Relaxed point defects in VLi3O4 (I-42m)

Each is one defect in a periodic cell, named by the atoms that it adds and removes. Nearby atoms may have rearranged, and its site needn't be the most stable one. Unless it was free, the lattice is the bulk crystal's, which may come from another functional.

One O vacancy (Li36O47V12), relaxed in r2SCAN:
95
Lattice="-6.6253 -6.6253 -4.3008 6.6253 -6.6253 -4.3008 17.6675 -17.6675 0" pbc="T T T"
Li 15.497 -28.676 -8.569
V 13.291 -26.462 -8.568
Li 11.088 -24.256 -8.564
V 8.878 -22.058 -8.552
Li 6.652 -19.857 -8.566
V 4.447 -17.631 -8.55
Li 2.244 -15.42 -8.563
O 16.716 -27.442 -7.578
O 14.285 -25.471 -7.583
O 12.304 -23.037 -7.577
O 9.867 -21.055 -7.578
O 7.875 -18.631 -7.593
O 5.448 -16.642 -7.571
O 3.48 -14.203 -7.572
Li 15.486 -26.457 -6.414
Li 19.912 -26.467 -6.425
Li 13.291 -24.259 -6.405
Li 17.71 -24.254 -6.414
Li 11.083 -22.049 -6.404
Li 8.872 -19.843 -6.417
Li 6.668 -17.633 -6.414
Li 4.468 -15.429 -6.408
Li 8.874 -15.43 -6.423
Li 2.279 -13.32 -6.388
Li 6.674 -13.22 -6.413
Li -0.07 -10.974 -6.39
Li 4.457 -11.009 -6.425
O 12.139 -25.265 -5.257
O 16.496 -25.251 -5.254
O 20.893 -25.252 -5.257
O 18.92 -23.267 -5.252
O 10.074 -23.201 -5.257
O 7.653 -20.825 -5.258
O 12.077 -20.817 -5.252
O 16.49 -20.829 -5.257
O 5.675 -18.847 -5.256
O 10.089 -18.841 -5.261
O 14.508 -18.848 -5.257
O 3.242 -16.415 -5.25
O 7.657 -16.413 -5.254
O 5.678 -14.432 -5.251
O 3.209 -12.02 -5.296
O 7.658 -12.003 -5.252
O 1.232 -10.047 -5.296
O 5.675 -10.026 -5.262
O 14.522 -23.262 -5.249
O 12.064 -16.424 -5.25
O 1.256 -14.446 -5.24
O 10.08 -14.442 -5.245
O -1.191 -12.001 -5.237
O -3.157 -10.018 -5.248
Li 13.372 -21.965 -4.407
Li 17.715 -22.044 -4.265
V 11.079 -19.824 -4.268
V 15.503 -19.835 -4.27
Li 8.87 -17.629 -4.264
Li 13.291 -17.628 -4.263
V 6.668 -15.423 -4.262
V 11.078 -15.43 -4.263
Li 4.455 -13.217 -4.271
Li 8.871 -13.218 -4.258
V 2.23 -11.025 -4.295
V 6.663 -11.011 -4.269
Li 0.04 -8.804 -4.267
Li 4.457 -8.798 -4.266
V -2.153 -6.59 -4.263
V 2.241 -6.593 -4.265
O 14.505 -20.834 -3.289
O 18.929 -20.829 -3.279
O 12.071 -18.84 -3.278
O 16.491 -18.849 -3.282
O 10.09 -16.422 -3.272
O 14.51 -16.421 -3.268
O 7.654 -14.435 -3.264
O 12.068 -14.44 -3.273
O 5.662 -11.998 -3.284
O 10.083 -11.996 -3.262
O 3.219 -10.033 -3.311
O 7.65 -10.024 -3.274
O 1.252 -7.592 -3.28
O -1.165 -5.6 -3.276
O 3.228 -5.604 -3.273
O 5.644 -7.61 -3.207
Li 17.721 -19.834 -2.107
Li 15.505 -17.627 -2.1
Li 8.89 -15.425 -2.124
Li 13.29 -15.427 -2.11
Li 6.66 -13.196 -2.128
Li 11.085 -13.216 -2.113
Li 4.449 -11 -2.128
Li 8.868 -11.001 -2.11
Li 6.66 -8.802 -2.11
Li 4.45 -6.596 -2.109
Li 2.246 -4.38 -2.113
V 17.563 -17.776 -0.09
